Relaxed structures from a DFT study of an S vacancy near the interface of amorphous HfO2 on monolayer WS2

They can include metastable forms and reference structures, such as a clean host or a free molecule. Learned potentials proposed many of the starting structures, and made any amorphous part.

A reaction's end (H9Hf46O96S31W16, charge +1), relaxed in HSE06+D3(BJ):
198
Lattice="12.6808 0 0 0 10.9819 0 0 0 19.6542" pbc="T T T"
S 1.233 1.35 1.514
S 4.385 1.378 1.463
S 7.549 1.353 1.512
S 2.827 4.121 1.525
S 5.951 4.123 1.502
S 9.156 4.105 1.538
S 12.336 4.107 1.535
S 1.24 6.865 1.531
S 4.383 6.884 1.549
S 7.555 6.872 1.528
S 10.743 6.854 1.521
S 2.806 9.641 1.506
S 5.987 9.641 1.528
S 12.335 9.618 1.52
S 10.743 1.369 1.564
S 9.149 9.629 1.56
W 2.836 0.481 3.045
W 5.938 0.488 3.048
W 4.396 3.173 3.039
W 12.341 0.447 3.097
W 9.131 0.467 3.098
W 1.258 3.182 3.082
W 7.533 3.191 3.058
W 10.746 3.207 3.098
W 2.82 5.946 3.094
W 5.972 5.95 3.079
W 12.337 5.947 3.077
W 9.142 5.951 3.07
W 1.24 8.702 3.075
W 4.396 8.736 3.077
W 7.546 8.701 3.087
W 10.756 8.687 3.067
H 4.402 1.375 4.043
S 1.275 1.362 4.624
S 7.499 1.386 4.625
S 10.731 1.371 4.641
S 2.85 4.076 4.627
S 5.952 4.085 4.606
S 9.126 4.117 4.62
S 12.349 4.122 4.631
S 1.24 6.866 4.634
S 4.402 6.889 4.631
S 7.556 6.864 4.628
S 10.732 6.853 4.612
S 9.155 9.585 4.603
S 12.339 9.587 4.62
S 2.831 9.657 4.619
S 5.953 9.662 4.632
H 9.066 10.112 6.716
H 11.206 7.426 7.075
O 2.487 2.013 7.202
H 9.052 3.414 7.168
O 12.078 2.568 7.316
O 11.889 10.655 7.266
O 12.117 7.516 7.367
O 9.154 10.809 7.369
H 6.314 5.433 7.48
Hf 10.738 1.202 7.592
O 1.614 4.769 7.612
O 6.743 6.299 7.564
O 3.643 6.631 7.644
O 5.338 3.896 7.801
O 4.312 9.801 7.826
O 8.975 2.81 7.919
O 1.908 9.779 7.952
Hf 3.097 0.52 8.324
O 5.177 1.099 8.256
Hf 1.06 2.859 8.33
Hf 3.611 4.746 8.307
O 11.01 5.008 8.34
Hf 12.653 9.287 8.416
O 7.569 8.993 8.493
Hf 0.11 5.822 8.576
Hf 3.255 8.232 8.641
Hf 6.591 2.599 8.683
Hf 5.98 10.223 8.862
O 1.293 7.526 9.057
O 7.502 0.686 9.268
O 1.063 1.125 9.302
Hf 7.213 7.062 9.274
O 9.112 6.432 9.448
O 10.706 8.841 9.414
Hf 9.107 10.061 9.43
O 10.486 0.71 9.476
O 2.973 3.212 9.583
O 7.499 4.377 9.576
Hf 9.623 4.41 9.621
O 5.305 8.091 9.58
O 0.567 4.257 9.881
O 3.729 5.54 10.188
O 3.175 0.174 10.328
O 0.453 9.71 10.362
O 5.957 2.545 10.544
O 12.211 6.546 10.458
O 11.115 3.193 10.596
O 3.066 8.282 10.761
O 5.798 10.571 10.792
O 8.461 8.541 10.866
Hf 10.229 7.35 10.953
O 8.561 2.647 11.054
O 6.503 6.22 11.087
Hf 1.181 0.528 11.198
Hf 0.892 7.947 11.186
Hf 4.63 6.981 11.308
O 8.885 10.93 11.334
Hf 7.111 1.07 11.449
Hf 10.316 1.574 11.353
O 10.277 5.343 11.388
Hf 2.981 3.981 11.472
Hf 6.869 4.162 11.578
Hf 12.217 4.669 11.641
Hf 4.052 10.2 11.874
O 1.539 5.4 11.972
O 1.82 2.3 12.105
O 11.655 8.262 12.136
O 12.06 0.771 12.218
O 4.916 4.245 12.311
O 5.232 8.602 12.502
O 2.088 10.242 12.495
Hf 8.292 9.304 12.78
O 9.302 7.404 13.008
O 1.544 7.878 13.036
O 4.573 0.647 13.052
O 6.884 2.438 13.067
O 8.212 4.691 13.064
O 3.793 6.539 13.156
O 7.153 10.875 13.195
O 9.834 1.703 13.329
O 12.336 3.586 13.378
O 9.982 9.835 13.546
O 2.819 4.023 13.694
O 12.224 6.157 13.668
Hf 1.817 6.07 13.993
Hf 11.087 7.952 14.067
Hf 11.212 0.367 14.158
Hf 1.357 2.599 14.153
O 6.058 5.966 14.225
Hf 8.571 3.034 14.304
Hf 5.051 7.75 14.345
Hf 8.091 6.301 14.425
O 7.214 8.327 14.409
Hf 1.638 9.45 14.39
Hf 5.929 0.913 14.454
Hf 4.673 4.481 14.459
O 12.286 9.593 14.552
O 1.74 0.542 14.684
O 3.593 9.107 14.848
O 4.83 2.521 15.162
Hf 11.604 4.792 15.186
O 10.039 6.197 15.155
O 0.977 4.558 15.331
O 12.48 1.766 15.367
O 1.396 7.535 15.381
O 10.223 3.287 15.476
O 7.861 4.553 15.546
O 3.468 5.829 15.49
O 7.559 1.804 15.555
O 5.742 10.319 15.681
O 10.223 0.548 15.838
O 10 8.721 15.907
O 2.306 2.594 16.123
O 12.032 6.528 16.45
O 5.27 7.818 16.379
O 7.884 6.969 16.514
O 5.325 4.526 16.631
Hf 7.09 8.927 16.582
Hf 1.323 0.726 16.728
O 1.687 9.674 16.653
Hf 3.92 9.51 16.857
Hf 11.263 2.095 17.052
Hf 4.272 2.457 17.119
Hf 10.228 7.123 17.134
O 11.873 4.081 17.174
O 8.117 10.521 17.206
O 3.375 0.537 17.326
Hf 1.267 3.985 17.299
Hf 0.877 7.722 17.254
O 12.11 0.14 17.442
Hf 7.234 5.092 17.352
Hf 10.309 10.187 17.37
Hf 7.788 1.568 17.515
Hf 3.84 5.986 17.459
O 3.101 7.916 17.828
O 5.842 1.566 17.949
O 1.681 5.917 17.875
O 0.6 2.22 18.034
O 11.687 8.457 17.956
O 3.292 3.993 18.075
O 9.776 1.303 18.215
O 7.831 3.451 18.176
O 5.677 9.476 18.157
O 9.213 5.667 18.254
O 9.082 8.528 18.32
H 5.859 10.374 18.463
H 9.591 4.854 18.597
O 5.697 6.123 18.558
H 5.86 6.979 18.961
H 9.015 8.368 19.259

A reaction's end (H9Hf46O96S31W16, charge +1), relaxed in HSE06+D3(BJ):
198
Lattice="12.6808 0 0 0 10.9819 0 0 0 19.6542" pbc="T T T"
S 4.332 1.446 1.377
S 2.746 9.708 1.444
S 1.163 1.416 1.468
S 7.49 1.421 1.477
S 10.672 1.442 1.54
S 2.765 4.186 1.464
S 5.897 4.18 1.46
S 9.096 4.175 1.514
S 12.253 4.181 1.49
S 1.169 6.936 1.478
S 4.326 6.946 1.489
S 7.498 6.94 1.494
S 10.672 6.923 1.493
S 5.928 9.714 1.484
S 9.083 9.702 1.527
S 12.26 9.689 1.479
W 2.815 0.562 2.964
W 5.844 0.571 2.988
W 4.332 3.202 2.968
W 1.187 3.264 3.014
W 7.472 3.258 3.022
W 2.759 6.015 3.028
W 5.904 6.012 3.03
W 9.075 6.018 3.046
W 12.274 6.017 3.036
W 1.178 8.775 3.018
W 4.332 8.798 3.014
W 7.481 8.771 3.046
W 10.688 8.757 3.034
W 9.064 0.535 3.071
W 12.269 0.509 3.057
W 10.682 3.277 3.073
S 1.24 1.435 4.532
S 10.667 1.435 4.62
S 7.401 1.452 4.583
S 2.796 4.132 4.552
S 5.867 4.13 4.553
S 9.057 4.184 4.595
S 12.297 4.193 4.589
S 1.191 6.939 4.578
S 7.477 6.932 4.589
S 10.673 6.924 4.579
S 4.333 6.955 4.572
S 2.785 9.747 4.552
S 5.867 9.748 4.575
S 9.081 9.651 4.571
S 12.283 9.65 4.575
H 2.247 1.948 6.306
H 9.033 10.117 6.694
H 11.317 7.444 6.923
O 2.541 2.091 7.214
H 9.048 3.409 7.159
O 11.94 10.677 7.272
O 12.13 2.553 7.397
O 12.172 7.525 7.354
O 9.196 10.771 7.377
H 6.335 5.42 7.46
Hf 10.75 1.201 7.557
O 6.759 6.282 7.582
O 1.613 4.739 7.666
O 3.653 6.61 7.67
O 5.351 3.869 7.827
O 8.999 2.811 7.918
O 4.326 9.805 7.888
O 1.947 9.8 7.994
O 5.181 1.088 8.3
Hf 3.63 4.731 8.315
Hf 3.149 0.489 8.421
O 11.057 4.996 8.365
Hf 12.673 9.298 8.415
Hf 1.004 2.919 8.524
O 7.598 8.976 8.511
Hf 0.123 5.862 8.578
Hf 6.626 2.593 8.694
Hf 3.278 8.217 8.662
Hf 6.019 10.204 8.891
O 1.311 7.544 9.068
O 7.524 0.671 9.27
O 1.151 1.108 9.319
Hf 7.244 7.041 9.281
O 10.748 8.838 9.418
Hf 9.145 10.05 9.425
O 10.504 0.721 9.453
O 9.146 6.415 9.455
O 2.979 3.156 9.575
O 7.531 4.36 9.586
Hf 9.656 4.395 9.637
O 5.331 8.068 9.591
O 0.583 4.288 9.942
O 3.755 5.488 10.203
O 3.228 0.14 10.369
O 0.471 9.718 10.366
O 12.243 6.552 10.473
O 5.994 2.528 10.556
O 11.162 3.187 10.619
O 3.092 8.25 10.772
O 5.834 10.55 10.819
O 8.497 8.529 10.873
Hf 10.257 7.343 10.962
O 8.601 2.633 11.052
O 6.533 6.196 11.093
Hf 1.212 0.495 11.235
Hf 0.91 7.961 11.201
Hf 4.659 6.949 11.314
O 8.923 10.916 11.332
Hf 10.352 1.558 11.351
O 10.299 5.338 11.4
Hf 7.153 1.055 11.461
Hf 3.022 3.945 11.503
Hf 6.904 4.144 11.592
Hf 12.231 4.683 11.713
Hf 4.104 10.162 11.927
O 1.576 5.348 12.006
O 1.859 2.269 12.115
O 11.68 8.26 12.147
O 12.094 0.749 12.218
O 4.95 4.215 12.322
O 5.277 8.563 12.509
O 2.115 10.195 12.498
Hf 8.318 9.279 12.79
O 9.333 7.383 13.014
O 1.56 7.843 13.047
O 4.598 0.62 13.085
O 6.921 2.417 13.074
O 8.254 4.664 13.068
O 3.817 6.516 13.15
O 7.185 10.854 13.2
O 9.867 1.681 13.326
O 12.361 3.546 13.397
O 12.233 6.112 13.643
O 10.006 9.812 13.555
O 2.866 3.982 13.709
Hf 1.864 6.042 14.007
Hf 11.11 7.929 14.081
Hf 11.238 0.344 14.166
Hf 1.391 2.57 14.171
O 6.092 5.93 14.213
Hf 8.606 3.009 14.317
Hf 8.124 6.274 14.431
Hf 5.083 7.708 14.358
O 7.243 8.296 14.414
Hf 1.663 9.414 14.407
Hf 5.973 0.882 14.481
Hf 4.717 4.443 14.482
O 12.312 9.57 14.554
O 1.765 0.512 14.681
O 3.627 9.08 14.837
O 4.865 2.483 15.178
Hf 11.633 4.763 15.2
O 10.069 6.165 15.158
O 1.013 4.535 15.334
O 12.51 1.737 15.373
O 1.422 7.505 15.387
O 10.256 3.259 15.486
O 7.884 4.524 15.544
O 3.515 5.816 15.485
O 7.597 1.774 15.565
O 5.772 10.283 15.686
O 10.255 0.521 15.84
O 10.032 8.688 15.906
O 2.333 2.563 16.126
O 12.062 6.508 16.441
O 5.3 7.784 16.38
O 7.917 6.934 16.511
O 5.357 4.501 16.623
Hf 7.126 8.889 16.602
O 1.715 9.643 16.648
Hf 1.35 0.696 16.733
Hf 3.955 9.483 16.857
Hf 11.296 2.067 17.062
Hf 4.301 2.421 17.132
Hf 10.258 7.096 17.141
O 11.907 4.057 17.178
O 8.15 10.493 17.191
O 3.404 0.505 17.322
Hf 1.3 3.957 17.308
Hf 0.906 7.695 17.267
O 12.142 0.107 17.439
Hf 7.27 5.06 17.36
Hf 10.336 10.161 17.379
Hf 7.819 1.534 17.533
Hf 3.874 5.963 17.467
O 3.127 7.89 17.816
O 5.873 1.534 17.942
O 1.712 5.891 17.87
O 0.625 2.19 18.029
O 11.711 8.427 17.957
O 3.323 3.969 18.063
O 9.812 1.256 18.213
O 7.877 3.418 18.165
O 9.24 5.638 18.246
O 5.708 9.436 18.151
O 9.095 8.502 18.307
O 5.73 6.078 18.544
H 5.887 10.319 18.497
H 9.612 4.849 18.645
H 5.897 6.868 19.063
H 9.008 8.354 19.249
